Computed properties of BZrN2Cl (I-4m2)

The formula and the starting structure were drawn at random, so another structure may well be more stable.

How was it computed?
The geometry is from r2SCAN (VASP, 520 eV cutoff) under symmetry constraints. Single-point runs followed with the hybrid HSE06@PBE (GPAW). Values from PBEsol (Quantum ESPRESSO) and the machine-learned potential PET-MAD-S 1.6 follow a separate relaxation.

Computing times, on virtual CPUs of a shared Intel Xeon server
Method | k-points | One run
r2SCAN (VASP) | 7×7×7 | not given
r2SCAN (GPAW) | 7×7×7 | 3.9 min on 2 CPUs
PBEsol (Quantum ESPRESSO) | 7×7×7 | not given
GLLB-SC (GPAW) | 7×7×7 | 59 s on 2 CPUs
HSE06@PBE (GPAW) | 4×4×4 | 91 s on 2 CPUs
PET-MAD-S 1.6 | n/a | under 1 s on 1 CPU
One run is the wall time to compute the 5-atom cell from scratch, at fixed geometry with those k-points, plus any analysis of its bands, orbitals and charges, which differs between methods.

What does the calculation predict?
Property | r2SCAN | HSE06@PBE | PBEsol | PET-MAD-S 1.6
Band gap (eV) | 2.98 | 4.05 | 2.57 | n/a
Formation energy (eV/atom) | −1.393 | n/a | −1.235 | −1.384
Volume per atom (Å³) | 13.78 | n/a | 13.52 | 13.84
Bulk modulus (GPa) | n/a | n/a | 142 | 146
Harmonic-mean electron mass (m_e) | 1.286 | n/a | 1.164 | n/a
Harmonic-mean hole mass (m_e) | 1.14 | n/a | 1.06 | n/a

In r2SCAN the gap is indirect; the valence edge is mainly N p and Cl p; the conduction edge is mainly Zr d.

What is known of its stability?
At 0 K, PBEsol finds no imaginary vibration at the zone centre, though PET-MAD-S 1.6 finds it unstable, with imaginary vibration in a supercell of 40 atoms (down to 28i cm⁻¹).

Where are the atoms?
data_BZrN2Cl
_symmetry_space_group_name_H-M 'I-4m2'
_symmetry_Int_Tables_number 119
_cell_length_a 3.954
_cell_length_b 3.954
_cell_length_c 8.814
_cell_angle_alpha 90
_cell_angle_beta 90
_cell_angle_gamma 90
loop_
_atom_site_label
_atom_site_fract_x
_atom_site_fract_y
_atom_site_fract_z
B1 0 0 0.5
N1 0 0 0.3479
Cl1 0 0 0
Zr1 0.5 0 0.25

Zr has 4 Cl at 2.96 and 4 N at 2.16 Å; B has 4 Cl at 2.80 and 2 N at 1.34 Å.